Relaxed structures: Fddd TiGe2(010) on Pm-3m PdCu3(111)

1 cell of TiGe2(010) on 1 of PdCu3(111), with [10-1] along [10-1]; the film is strained by +3.4% and +2.7% in the plane and −1.0% along its normal. The learned potential PET-MAD placed the film on the substrate, for up to three pairs of terminations. DFT then relaxed up to 6 Å on each side of the interface, with the rest of the substrate held and the rest of the film rigid, and the same atoms of each slab alone.

The interface (18 Cu, 12 Ge, 6 Pd and 6 Ti atoms), relaxed in r2SCAN+rVV10:
42
Lattice="5.1834 0 0 -2.5917 4.489 0 0 0 38.4" pbc="T T F"
Pd 2.592 1.5 7.334
Cu -0.001 1.469 7.387
Cu -1.323 3.76 7.389
Cu 1.32 3.759 7.387
Cu 1.304 0.757 9.453
Cu 3.878 0.756 9.453
Pd 0 2.996 9.454
Cu 2.591 2.986 9.452
Pd 0.001 0.002 11.539
Cu 2.592 0 11.55
Cu -1.296 2.246 11.549
Cu 1.293 2.248 11.551
Cu 0.005 1.483 13.63
Cu 1.302 3.738 13.631
Pd 2.592 1.496 13.669
Cu -1.3 3.744 13.654
Cu 3.933 0.71 15.726
Pd 0.008 2.97 15.711
Cu 1.283 0.742 15.791
Cu 2.577 3.026 15.778
Cu 2.64 0.017 17.726
Cu 3.794 2.161 17.7
Cu 1.283 2.25 17.98
Pd 0.016 0.02 18.108
Ge -0.791 3.361 19.598
Ti 3.128 1.091 20.168
Ge 0.528 1.082 20.583
Ge 1.847 3.333 21.447
Ti -0.739 3.334 22.206
Ge 3.131 1.096 22.903
Ge 0.542 1.085 23.633
Ti 1.843 3.327 24.243
Ge -0.749 3.335 25.011
Ge 3.139 1.088 25.746
Ti 0.547 1.09 26.484
Ge 1.839 3.335 27.195
Ge -0.75 3.334 27.78
Ti 3.137 1.09 28.471
Ge 0.551 1.088 29.421
Ge 1.849 3.329 30.046
Ti -0.74 3.341 30.466
Ge 3.162 1.085 31.151

The strained slab of Fddd TiGe2(010) alone (12 Ge and 6 Ti atoms), relaxed in r2SCAN+rVV10:
18
Lattice="5.1834 0 0 -2.5917 4.489 0 0 0 25.6" pbc="T T F"
Ge -0.525 3.311 6.938
Ti 3.191 1.129 7.634
Ge 0.592 0.985 8.034
Ge 1.803 3.29 8.712
Ti -0.767 3.339 9.662
Ge 3.144 1.082 10.337
Ge 0.538 1.077 10.977
Ti 1.823 3.322 11.61
Ge -0.763 3.322 12.434
Ge 3.124 1.075 13.169
Ti 0.533 1.077 13.907
Ge 1.825 3.322 14.618
Ge -0.765 3.321 15.203
Ti 3.123 1.077 15.894
Ge 0.536 1.075 16.844
Ge 1.834 3.317 17.469
Ti -0.755 3.328 17.889
Ge 3.147 1.072 18.574
